Relaxed structures: amorphous SiO2/HfO2 with an oxide layer of 50% Tm and 50% W

Each slab has the added oxide between SiO2 below and HfO2 above. Learned potentials melted, quenched and relaxed it. DFT then relaxed only its middle, for up to 12 steps.

A slab (Hf24O114Si24Tm4W4), relaxed in r2SCAN:
170
Lattice="10.5 0 0 0 10.5 0 0 0 30" pbc="T T F"
O 3.78 10.468 5.295
O 1.109 0.936 5.374
O 9.047 0.356 5.584
O 6.567 9.819 5.554
O 8.426 7.992 5.712
Si 2.573 0.771 6.054
Si 8.095 9.594 6.086
Si 10.237 1.318 6.209
O 10.096 2.97 6.219
O 6.473 6.124 6.211
Si 5.128 10.182 6.219
O 3.135 2.263 6.393
O 8.878 5.301 6.458
Si 7.968 6.648 6.568
O 5.051 3.951 6.738
O 5.435 1.147 6.901
O 4.681 8.892 7.104
Si 4.541 2.48 7.189
Si 9.962 4.317 7.181
Si 5.628 5.337 7.361
O 0.673 5.413 7.46
O 2.347 10.496 7.49
O 8.275 9.634 7.699
O 10.433 0.871 7.763
O 2.32 7.533 7.879
O 4.578 6.407 7.969
O 7.896 7.128 8.137
Si 3.906 7.888 8.118
O 10.276 7.886 8.342
Si 0.96 6.769 8.354
Si 1.273 0.52 8.594
O 9.624 3.639 8.628
O 6.603 4.826 8.56
Si 8.754 8.41 8.65
O 4.354 2.448 8.796
O 1.796 1.964 9.189
O 4.282 8.333 9.605
Si 3.118 2.627 9.816
O 1.266 9.991 9.817
O 1.145 6.278 9.893
O 8.27 8.918 10.098
Si 9.384 3.584 10.229
Si 6.645 4.51 10.168
O 6.337 0.544 10.335
O 2.723 4.138 10.294
O 8.22 4.657 10.579
O 6.219 3.04 10.679
O 9.036 2.147 10.872
Si 1.511 5.07 10.873
O 0.27 3.981 11.008
O 5.676 5.491 10.989
Si 7.259 9.844 10.994
Si 5.475 1.686 11.149
O 3.864 1.935 11.055
Si 4.502 8.563 11.188
Si 1.808 10.006 11.404
O 6.069 8.878 11.54
O 3.423 9.689 11.53
O 1.64 0.982 11.947
O 8.276 0.002 12.091
O 4.202 7.239 12.084
O 1.004 8.835 12.133
Si 8.86 1.517 12.392
O 1.688 5.469 12.408
Si 5.195 6.006 12.454
O 5.429 1.246 12.714
Tm 1.352 2.75 12.868
O 6.655 6.537 13.076
O 7.666 2.212 13.248
O 10.1 1.836 13.331
Tm 1.116 7.302 13.433
O 4.521 5.067 13.546
Si 6.481 1.35 13.912
O 9.475 6.905 13.865
W 7.831 6.524 14.465
O 2.934 8.222 14.488
O 6.714 10.453 14.647
O 2.163 3.16 14.789
O 5.964 2.36 15.116
O 7.805 4.961 15.14
Tm 3.43 4.73 15.328
O 1.549 6.073 15.337
O 7.042 7.663 15.638
O 0.786 8.699 15.947
W 2.665 8.312 16.233
O 8.898 9.802 16.306
Hf 7.03 9.523 16.398
Tm 1.26 2.508 16.679
O 10.217 4.255 16.717
O 4.897 3.926 16.846
O 9.604 6.854 16.82
O 0.594 0.583 16.902
W 6.029 2.477 16.941
W 0.578 5.848 16.896
O 4.016 7.221 16.864
Si 10.384 9.692 16.912
O 3.169 9.845 16.935
O 5.91 0.637 17.16
O 2.244 4.531 17.354
O 3.185 2.026 17.52
O 7.642 2.958 17.476
O 1.788 7.19 17.759
O 7.266 8.754 18.341
O 10.217 9.017 18.461
O 10.48 2.523 18.648
Hf 3.73 0.588 18.815
O 5.285 2.349 18.796
Hf 3.708 3.873 18.756
O 5.042 5.633 18.798
O 7.845 5.665 18.782
O 10.427 5.651 18.831
Hf 9.109 3.976 18.861
Hf 8.702 7.454 18.948
O 4.56 9.122 18.98
Hf 3.717 7.18 19.053
O 1.971 0.154 19.622
O 2.75 5.366 19.787
O 2.748 2.567 19.96
O 7.317 0.36 20.223
O 7.653 3.623 20.229
Hf 6.207 9.182 20.225
Hf 0.896 2.052 20.323
Hf 6.327 5.588 20.308
O 2.11 7.752 20.32
Hf 0.721 9.255 20.28
Hf 6.387 2.056 20.485
Hf 1.042 5.941 20.458
O 7.413 7.49 20.513
O 4.799 0.525 20.736
O 10.046 7.495 20.703
O 5.059 3.952 20.826
O 10.385 3.98 20.761
O 4.911 7.301 20.783
O 10.23 0.437 20.871
O 0.825 2.192 22.459
O 6.077 2.192 22.464
O 0.828 5.688 22.457
O 6.077 5.693 22.465
O 0.827 9.189 22.458
O 6.08 9.189 22.463
O 3.552 2.194 22.66
O 8.798 2.193 22.652
O 3.55 5.695 22.659
O 8.8 5.695 22.651
O 3.55 9.196 22.66
O 8.802 9.193 22.652
Hf 9.915 0.445 22.94
Hf 4.666 3.946 22.949
Hf 9.914 3.944 22.938
Hf 9.916 7.444 22.939
Hf 4.666 0.445 22.952
Hf 4.664 7.446 22.951
Hf 2.079 2.193 24.045
Hf 7.332 2.191 24.046
Hf 2.078 5.691 24.045
Hf 7.333 5.694 24.046
Hf 2.077 9.193 24.046
Hf 7.334 9.19 24.046
O 0.786 0.443 24.413
O 6.04 0.443 24.421
O 0.785 3.944 24.413
O 6.038 3.946 24.421
O 0.784 7.444 24.413
O 6.038 7.448 24.421
O 3.225 0.444 24.476
O 8.481 0.442 24.468
O 3.226 3.944 24.473
O 8.479 3.944 24.465
O 3.224 7.444 24.474
O 8.481 7.442 24.469

A slab (Hf24O114Si24Tm4W4), relaxed in r2SCAN:
170
Lattice="10.5 0 0 0 10.5 0 0 0 30" pbc="T T F"
O 0.8 4.905 5.29
O 2.121 7.28 5.274
O 0.813 2.128 5.636
O 10.127 7.461 5.645
O 3.674 9.359 5.579
O 4.831 1.484 5.684
O 3.021 3.514 5.751
Si 0.868 6.426 5.858
O 6.137 9.443 5.915
Si 1.425 3.586 6.039
O 0.05 10.174 6.048
Si 3.241 7.932 6.246
Si 4.831 10.38 6.158
Si 4.372 2.923 6.439
O 5.405 4.219 6.424
O 4.287 6.705 6.431
Si 9.913 8.779 6.599
O 6.742 6.724 6.667
Si 0.687 0.964 6.785
O 8.355 8.876 6.829
Si 6.857 8.357 6.911
Si 5.452 5.758 7.037
O 2.126 0.716 7.528
O 1.055 6.288 7.476
O 1.073 3.748 7.614
O 2.691 8.242 7.763
O 4.603 10.493 7.75
O 10.264 1.556 8.009
O 4.023 2.496 7.982
O 0.096 8.623 8.061
Si 3.498 0.993 8.38
Si 1.317 7.613 8.367
O 6.269 8.581 8.396
O 5.309 5.519 8.644
Si 0.381 2.865 8.768
O 6.608 0.622 9.191
O 9.653 3.73 9.404
O 7.831 5.503 9.645
Si 6.399 9.554 9.649
O 6.324 3.289 9.711
Si 6.315 4.924 9.789
O 1.557 7.325 9.893
O 3.339 0.792 9.961
O 1.313 2.593 10.064
Si 6.603 1.801 10.27
Si 9.115 4.853 10.443
O 5.054 9.524 10.526
O 7.62 9.119 10.57
O 8.023 1.672 10.994
O 10.306 5.783 10.964
Si 4.277 0.269 11.185
Si 0.641 7.198 11.227
O 9.96 8.307 11.152
O 5.88 5.243 11.348
O 5.402 1.511 11.422
Si 1.207 2.572 11.687
Si 8.473 8.42 11.726
O 8.447 4.093 11.761
O 7.915 6.933 12.112
O 2.107 1.378 12.239
Si 8.676 2.53 12.195
O 10.228 2.231 12.252
O 1.662 3.981 12.348
O 1.593 7.495 12.439
O 5.437 7.633 12.419
Si 6.416 6.422 12.489
O 3.662 10.119 12.553
O 8.481 9.361 13.04
Tm 5.922 3.539 13.098
Tm 3.584 7.821 13.285
O 7.733 2.276 13.481
O 3.896 3.325 13.569
Si 2.59 4.32 13.637
O 3.081 5.83 13.747
O 0.357 10.321 13.71
W 2.145 0.188 13.781
O 6.377 5.481 13.818
Si 9.471 9.612 14.302
O 2.573 9.203 14.652
O 2.502 1.391 14.973
O 9.843 8.21 15.034
O 8.825 0.222 15.229
O 5.878 3 15.19
O 2.081 4.053 15.16
Hf 7.115 1.236 15.313
O 5.932 10.242 15.309
O 4.479 7.445 15.383
Hf 3.88 2.996 15.794
O 7.421 7.539 15.937
O 8.511 5.276 15.96
Tm 2.658 6.234 15.964
Tm 6.306 5.515 16.174
W 9.204 6.88 16.285
O 4.202 4.87 16.521
O 0.506 6.259 16.473
Hf 5.686 8.608 16.5
O 4.222 1.599 17.033
O 7.526 1.497 17.198
O 5.697 6.834 17.822
O 9.195 7.249 18.019
O 4.564 9.203 18.033
O 2.592 6.91 18.15
O 7.067 9.389 18.075
O 5.729 4.102 18.414
O 2.375 4.451 18.444
O 9.663 4.52 18.396
O 1.941 1.707 18.497
O 9.648 1.681 18.512
Hf 0.709 5.687 18.631
O 1.989 9.829 18.562
Hf 3.855 0.52 18.658
W 7.782 0.523 18.724
Hf 4.276 5.568 18.725
O 9.496 9.887 18.659
O 5.925 0.928 19.099
W 0.559 0.607 19.192
Hf 2.511 8.271 19.849
Hf 5.88 8.425 19.8
Hf 9.3 3.377 19.946
O 0.585 7.282 19.901
Hf 5.92 2.95 19.999
Hf 2.36 3.162 20.018
Hf 9.158 8.257 19.997
O 7.807 1.879 20.069
O 3.988 1.989 20.09
O 4.267 7.158 20.072
O 7.482 7.296 20.099
O 0.654 4.495 20.433
O 4.078 4.458 20.445
O 4.025 9.7 20.43
O 7.641 9.804 20.435
O 0.598 1.86 20.531
O 7.599 4.292 20.476
O 0.568 9.786 20.513
O 2.351 3.306 22.088
O 5.848 3.308 22.09
O 9.35 3.303 22.092
O 2.35 8.554 22.104
O 5.849 8.556 22.104
O 9.349 8.552 22.103
O 2.351 0.58 22.291
O 5.853 0.581 22.294
O 9.351 0.575 22.296
O 2.35 5.832 22.289
O 5.855 5.832 22.294
O 9.352 5.83 22.29
Hf 0.601 4.718 22.574
Hf 4.101 4.72 22.574
Hf 7.603 4.718 22.577
Hf 0.602 9.966 22.587
Hf 4.101 9.967 22.587
Hf 7.6 9.966 22.589
Hf 2.352 2.057 23.673
Hf 5.851 2.056 23.675
Hf 9.352 2.052 23.676
Hf 2.351 7.299 23.683
Hf 5.853 7.301 23.685
Hf 9.353 7.298 23.683
O 0.604 3.347 24.045
O 4.098 3.348 24.045
O 7.597 3.345 24.047
O 0.602 0.908 24.106
O 4.102 0.909 24.104
O 7.601 0.907 24.109
O 0.601 6.152 24.105
O 4.101 6.153 24.103
O 7.607 6.152 24.108
O 0.601 8.593 24.059
O 4.1 8.594 24.059
O 7.596 8.592 24.061

A slab (Hf24O114Si24Tm4W4), relaxed in r2SCAN:
170
Lattice="10.5 0 0 0 10.5 0 0 0 30" pbc="T T F"
O 8.537 1.519 5.256
O 7.627 9.33 5.292
O 7.318 6.586 5.358
O 8.149 4.062 5.53
O 9.685 7.836 5.488
O 0.241 3.421 5.598
O 1.026 5.926 5.762
Si 9.214 2.897 5.915
O 5.529 4.662 5.902
Si 8.112 7.9 5.922
Si 7.677 0.293 5.986
O 2.837 4.144 6.15
Si 7.079 5.138 6.092
Si 0.442 7.311 6.34
O 6.146 0.677 6.42
Si 1.261 4.443 6.399
O 1.574 8.473 6.606
Si 4.309 4.074 6.828
O 4.557 2.524 7.141
O 8.451 0.153 7.404
O 9.367 2.627 7.513
O 7.882 7.853 7.543
Si 5.653 1.527 7.739
O 7.405 5.312 7.684
O 10.353 6.924 7.791
O 3.285 7.091 7.904
O 0.984 4.418 8.019
Si 2.449 8.462 7.99
Si 8.473 1.536 8.273
O 7.002 2.208 8.342
O 4.376 4.827 8.263
O 3.362 9.729 8.338
Si 7.291 6.694 8.532
O 5.745 7.101 8.68
Si 4.351 6.326 8.839
O 5.412 0.496 8.925
O 1.489 8.238 9.359
Si 1.188 3.743 9.525
Si 4.138 10.396 9.621
O 8.953 1.037 9.725
O 0.695 2.198 9.69
Tm 10.085 6.393 9.699
O 2.752 3.597 9.948
O 8.049 6.553 9.908
O 3.464 1.101 10.435
O 3.9 6.601 10.423
O 0.384 4.68 10.513
Si 10.314 1.187 10.552
O 4.566 9.191 10.616
O 0.71 10.322 10.737
Si 1.126 8.801 10.814
Si 3.352 2.614 11.086
O 10.418 7.847 11.391
Si 3.938 7.92 11.356
O 4.719 3.341 11.597
O 2.393 8.439 11.799
O 9.858 1.5 12.066
O 2.416 2.396 12.372
O 4.524 7.687 12.843
O 6.438 2.038 12.989
Si 5.537 3.388 13.008
O 6.511 4.736 13.049
O 8.599 6.754 12.981
Si 9.771 7.894 12.97
O 9.398 9.498 13.023
Si 9.875 0.533 13.356
O 6.32 9.483 13.587
Si 7.509 5.8 13.795
O 0.439 7.658 14.013
Si 5.537 8.171 14.091
O 0.722 0.739 14.182
Tm 2.463 8.297 14.2
O 3.235 10.49 14.228
Hf 2.423 1.834 14.256
O 4.523 3.2 14.31
Hf 6.687 0.724 14.386
O 8.717 1.062 14.377
O 6.531 6.94 14.443
O 3.007 6.185 14.703
O 8.416 4.887 14.83
O 1.61 3.712 15
O 4.512 8.526 15.284
O 7.11 2.675 15.752
Si 8.333 3.718 15.943
W 2.265 5.106 15.87
O 7.81 10.058 15.977
O 5.491 0.707 16.055
O 9.621 2.673 16.105
O 3.086 1.682 16.245
O 1.979 8.893 16.234
Hf 3.499 10.21 16.282
W 9.05 0.905 16.46
Tm 5.029 2.961 16.513
O 6.212 5.2 16.529
O 0.987 6.045 16.619
O 8.567 7.052 16.861
O 10.363 10.378 16.949
O 3.463 4.538 17.155
Tm 0.244 8.039 17.319
O 6.259 8.169 17.332
O 8.451 4.359 17.478
W 6.968 6.507 17.485
Hf 6.436 10.118 17.588
O 8.014 1.128 17.897
O 4.422 10.089 18.122
O 5.448 3.075 18.738
O 5.3 6.261 18.83
O 10.322 3.152 18.936
O 10.243 6.061 18.937
O 1.28 8.174 19.143
W 9.213 4.555 19.167
O 7.705 6.133 19.171
Hf 4.035 4.642 19.304
O 9.461 9.795 19.479
O 6.452 9.994 19.55
O 2.732 3.167 19.862
O 2.531 0.009 20.085
O 2.753 5.909 20.112
Hf 4.405 10.016 20.19
O 8.02 4.006 20.375
Hf 0.738 9.79 20.422
Hf 0.996 6.57 20.479
Hf 6.349 2.683 20.596
Hf 1.018 2.874 20.622
Hf 6.229 6.706 20.632
Hf 8.017 9.925 20.805
O 7.727 1.388 20.952
O 0.02 4.677 21.001
O 5.273 4.66 21.013
O 7.604 8.004 21.044
O 4.832 8.187 21.034
O 0.109 1.161 21.101
O 4.95 1.234 21.082
O 10.476 8.137 21.266
O 1.088 2.918 22.75
O 6.336 2.923 22.729
O 6.334 6.427 22.731
O 6.333 9.934 22.727
O 1.087 6.423 22.752
O 1.088 9.925 22.751
O 3.807 2.925 22.933
O 9.061 2.92 22.937
O 3.804 6.427 22.929
O 9.061 6.424 22.94
O 3.804 9.926 22.931
O 9.06 9.923 22.935
Hf 4.923 1.176 23.212
Hf 10.178 1.172 23.232
Hf 4.922 4.676 23.212
Hf 10.176 4.672 23.234
Hf 4.921 8.178 23.21
Hf 10.177 8.174 23.234
Hf 2.343 2.922 24.331
Hf 7.584 2.921 24.318
Hf 2.343 6.424 24.332
Hf 7.584 6.425 24.319
Hf 2.343 9.924 24.332
Hf 7.584 9.925 24.316
O 1.047 1.176 24.709
O 3.492 1.173 24.749
O 6.291 1.181 24.688
O 1.046 4.673 24.709
O 3.49 4.676 24.747
O 6.29 4.678 24.686
O 8.73 4.671 24.75
O 1.047 8.175 24.709
O 3.491 8.174 24.748
O 6.291 8.183 24.681
O 8.733 1.171 24.75
O 8.731 8.175 24.752

A slab (Hf24O114Si24Tm4W4), relaxed in r2SCAN:
170
Lattice="10.5 0 0 0 10.5 0 0 0 30" pbc="T T F"
O 0.289 7.352 5.306
O 8.168 8.371 5.305
O 5.524 9.154 5.436
O 7.539 0.433 5.465
O 8.546 5.795 5.514
O 2.95 8.216 5.511
O 7.878 3.098 5.84
Si 9.219 7.242 5.839
Si 7.068 9.426 5.907
O 3.415 0.221 6.167
O 9.895 1.526 6.234
O 10.325 4.081 6.211
Si 1.636 7.568 6.233
Si 4.06 9.236 6.166
Si 8.265 1.59 6.342
Si 8.732 4.411 6.333
O 1.94 2.366 6.36
Si 0.412 2.685 6.776
O 2.099 6.208 7.006
Si 2.875 1.327 7.211
O 1.203 8.597 7.423
O 9.375 7.399 7.457
O 7.112 9.356 7.539
O 4.313 8.902 7.717
O 7.849 1.303 7.921
O 4.19 2.051 7.857
O 8.316 4.594 7.877
Si 10.303 8.498 8.22
O 9.588 9.929 8.17
O 1.874 0.763 8.401
O 0.317 2.795 8.405
O 5.764 4.244 8.406
O 3.12 4.274 8.431
Si 2.657 5.803 8.48
Si 8.041 10.284 8.506
Si 4.426 3.384 8.759
O 3.954 6.67 8.936
Si 7.192 4.668 9.001
Si 4.231 8.267 9.178
O 6.993 6.208 9.394
Si 1.085 1.818 9.456
O 1.405 5.827 9.466
O 0.015 7.982 9.775
O 5.694 8.421 9.829
O 7.725 10.285 10.064
O 3.19 8.973 10.212
O 0.157 0.798 10.347
O 4.628 2.945 10.299
O 7.678 3.878 10.352
O 1.743 2.815 10.54
Si 0.39 6.552 10.499
Si 6.503 7.202 10.523
O 9.552 5.613 10.583
O 7.873 7.848 11.14
O 3.362 0.875 11.364
Si 8.613 4.637 11.444
Si 8.004 9.414 11.381
Si 3.067 9.795 11.627
Si 4.176 2.241 11.663
O 5.624 6.681 11.741
Si 0.21 0.155 11.82
O 1.099 6.282 11.913
O 9.425 9.703 12.039
Tm 1.441 4.181 12.111
O 1.509 9.767 12.129
O 9.69 3.576 12.219
O 6.762 9.752 12.428
O 7.984 1.528 12.498
O 5.442 1.697 12.509
O 3.544 3.439 12.609
O 7.804 5.191 12.693
O 3.95 9.201 12.811
Si 6.62 0.796 13.041
O 0.095 1.353 12.954
Si 9.268 2.273 13.148
Tm 5.366 7.855 13.36
O 3.934 6.165 13.67
O 1.978 4.218 14.324
W 3.75 4.582 14.369
O 6.637 0.504 14.614
O 5.413 3.845 14.598
O 8.847 2.529 14.688
Tm 7.303 4.917 14.65
O 10.095 9.743 14.777
O 6.401 6.88 15.236
O 9.319 5.88 15.275
O 2.315 8.046 15.506
O 2.072 0.443 15.582
Tm 8.422 0.468 15.566
W 1.167 9.496 15.603
O 3.771 5.203 16.188
O 7.575 4.968 16.934
W 9.888 5.437 16.88
O 1.071 6.01 16.902
Hf 2.972 6.817 16.998
O 7.767 8.955 16.977
O 9.868 3.683 17.235
Hf 6.654 7.175 17.151
O 0.536 9.326 17.271
O 4.754 8.005 17.376
O 7.904 1.307 17.462
Hf 7.906 3.222 17.967
O 9.298 6.345 18.371
O 3.107 2.645 18.708
O 5.772 5.774 18.667
O 2.487 8.161 18.669
Hf 7.941 9.934 18.721
O 2.969 5.615 18.754
O 5.91 0.154 18.883
O 9.852 0.517 18.93
O 2.671 0.178 19.039
O 6.098 3.034 18.998
Hf 4.341 9.295 19.009
Hf 4.395 4.248 19.209
O 6.691 8.253 19.248
Hf 0.794 9.516 19.297
O 9.332 8.674 19.63
O 8.736 3.208 19.732
W 2.704 1.717 20.22
Hf 5.964 1.512 20.367
Hf 9.825 1.769 20.438
O 1.199 2.715 20.435
Hf 2.546 6.808 20.36
Hf 6.086 6.766 20.386
Hf 9.732 6.804 20.37
O 4.338 8.005 20.488
O 7.84 0.627 20.734
O 0.96 8.052 20.659
O 4.308 0.335 20.841
O 4.229 2.798 20.799
O 0.853 5.603 20.81
O 1.026 0.342 20.894
O 4.409 5.455 20.876
O 7.907 5.957 20.863
O 2.643 1.538 22.511
O 6.14 1.535 22.509
O 9.643 1.533 22.509
O 2.636 6.787 22.505
O 6.142 6.784 22.507
O 9.645 6.784 22.507
O 2.641 4.26 22.701
O 6.143 4.258 22.701
O 9.642 4.255 22.697
O 2.643 9.512 22.702
O 6.142 9.508 22.699
O 9.642 9.508 22.698
Hf 0.893 0.128 22.992
Hf 4.393 0.129 22.993
Hf 7.893 0.126 22.992
Hf 0.891 5.378 22.989
Hf 4.392 5.376 22.989
Hf 7.894 5.375 22.99
Hf 2.641 2.793 24.094
Hf 6.142 2.791 24.092
Hf 9.642 2.791 24.091
Hf 2.64 8.041 24.09
Hf 6.141 8.041 24.089
Hf 9.642 8.04 24.09
O 0.892 1.5 24.465
O 4.393 1.501 24.466
O 7.892 1.499 24.461
O 0.89 3.942 24.518
O 4.391 3.943 24.519
O 7.893 3.942 24.52
O 0.891 6.749 24.463
O 7.894 6.749 24.459
O 4.388 6.751 24.456
O 0.891 9.191 24.519
O 4.392 9.191 24.519
O 7.891 9.19 24.518

A slab (Hf24O114Si24Tm4W4), relaxed in r2SCAN:
170
Lattice="10.5 0 0 0 10.5 0 0 0 30" pbc="T T F"
O 8.62 4.161 5.21
O 5.714 4.137 5.403
O 0.747 5.16 5.368
O 2.702 7.331 5.496
O 5.277 7.773 5.682
O 3.892 2.138 5.83
O 7.341 6.293 5.82
Si 7.195 4.681 5.881
Si 10.064 4.243 6.03
O 3.81 9.864 6.008
O 3.202 4.806 6.119
Si 2.022 5.938 6.085
Si 4.367 3.67 6.253
Si 3.845 8.242 6.25
O 0.061 2.708 6.379
Si 6.628 7.547 6.536
O 7.486 8.92 6.468
O 9.301 0.423 6.649
Si 3.911 0.792 6.788
Si 8.727 9.537 7.3
O 7.202 4.192 7.419
O 9.757 8.275 7.382
Si 9.943 1.676 7.503
O 9.688 4.899 7.481
O 1.394 6.51 7.468
O 2.667 0.768 7.799
O 5.21 1.019 7.784
O 4.679 3.568 7.842
O 3.847 7.892 7.854
O 6.277 7.185 8.103
Si 0.535 7.675 8.188
Si 8.517 4.153 8.338
O 1.433 8.998 8.432
O 8.979 2.593 8.455
O 0.371 0.977 8.635
Si 1.675 0.043 8.836
Si 5.148 2.332 8.771
O 8.257 10.079 8.75
Si 4.896 7.31 8.961
O 6.548 2.782 9.535
O 8.364 5.118 9.645
O 4.262 5.962 9.63
O 0.157 7.058 9.613
O 4.176 1.998 10.029
O 5.239 8.267 10.125
Si 7.933 10.314 10.347
O 1.95 10.497 10.424
O 8.288 1.33 10.85
O 6.284 10.401 10.756
Si 7.277 2.571 11.01
Si 3.675 5.588 11.111
Si 0.711 6.765 11.088
O 2.071 5.87 11.155
Si 8.458 5.303 11.266
Si 5.328 9.248 11.346
O 8.651 9.269 11.297
O 3.893 4.053 11.528
Si 4.42 2.53 11.552
O 8.185 3.753 11.683
O 9.903 5.975 11.731
O 1.227 8.204 11.722
Si 2.149 9.549 11.713
O 3.786 9.406 11.802
O 5.987 2.441 12.001
O 7.257 6.186 11.963
O 4.551 6.445 12.177
O 3.632 1.621 12.594
O 6.16 8.513 12.558
Si 6.002 6.834 12.804
O 1.823 10.336 13.107
Tm 8.42 9.32 13.409
Si 3.124 0.605 13.753
O 9.089 0.639 14.089
O 5.969 6.795 14.383
O 4.194 10.204 14.497
O 2.462 1.734 14.836
O 9.214 7.964 14.943
O 5.482 2.289 15.235
O 7.08 9.662 15.155
Tm 5.354 8.549 15.444
Tm 0.136 1.182 15.514
Tm 7.458 1.331 15.461
O 9.029 2.985 15.57
W 3.873 2.354 15.999
O 1.445 10.12 16.19
O 3.54 3.956 16.466
W 8.656 8.54 16.54
O 1.492 7.459 16.605
O 9.105 10.276 16.626
O 3.874 8.784 17.002
O 7.042 7.806 17.127
W 8.998 3.594 17.317
W 2.129 8.902 17.322
O 3.821 1.304 17.418
O 0.022 2.03 17.431
O 7.546 1.928 17.453
O 7.656 4.769 17.518
O 10.308 4.787 17.625
O 9.679 7.778 17.799
O 1.756 10.232 18.903
Hf 7.006 6.515 18.984
O 2.108 7.793 19.04
O 5.473 2.597 19.217
O 8.98 2.928 19.156
O 2.076 5.277 19.25
O 5.373 5.305 19.172
Hf 0.325 6.393 19.163
O 5.321 7.763 19.183
O 5.578 0.082 19.251
O 8.984 0.243 19.331
O 2.065 2.361 19.324
Hf 0.218 1.479 19.381
Hf 7.202 1.455 19.423
O 8.905 5.854 19.514
Hf 3.86 1.431 19.555
Hf 3.736 6.559 19.665
O 7.474 8.132 20.268
O 0.09 8.071 20.48
Hf 5.546 9.177 20.648
Hf 1.976 3.874 20.744
Hf 5.525 3.967 20.743
Hf 1.914 9.177 20.705
Hf 8.94 4.215 20.783
Hf 9 9.356 20.762
O 7.293 2.846 20.943
O 0.163 2.867 20.898
O 3.666 8.056 21.033
O 3.64 0.066 21.071
O 3.784 2.837 21.051
O 0.296 5.376 21.1
O 7.213 0.037 21.221
O 0.339 0.086 21.17
O 3.758 5.336 21.233
O 7.119 5.387 21.155
O 1.976 4.199 22.841
O 5.474 4.204 22.839
O 8.983 4.199 22.841
O 1.979 9.448 22.849
O 8.987 9.447 22.85
O 5.478 9.453 22.846
O 1.975 1.476 23.044
O 5.476 1.478 23.038
O 8.979 1.474 23.043
O 1.977 6.726 23.042
O 5.479 6.731 23.034
O 8.979 6.727 23.038
Hf 0.228 0.362 23.335
Hf 3.725 0.364 23.331
Hf 7.226 0.365 23.331
Hf 0.228 5.614 23.327
Hf 3.728 5.616 23.323
Hf 7.228 5.617 23.322
Hf 1.976 2.953 24.429
Hf 5.475 2.954 24.423
Hf 8.977 2.951 24.427
Hf 1.979 8.199 24.433
Hf 5.48 8.2 24.429
Hf 8.981 8.198 24.432
O 0.226 4.247 24.802
O 3.725 4.249 24.797
O 7.225 4.247 24.793
O 7.229 7.054 24.85
O 0.232 9.494 24.812
O 3.727 9.496 24.805
O 7.23 9.496 24.802
O 0.225 1.806 24.857
O 3.727 1.808 24.853
O 7.224 1.807 24.851
O 0.228 7.052 24.855
O 3.732 7.053 24.851
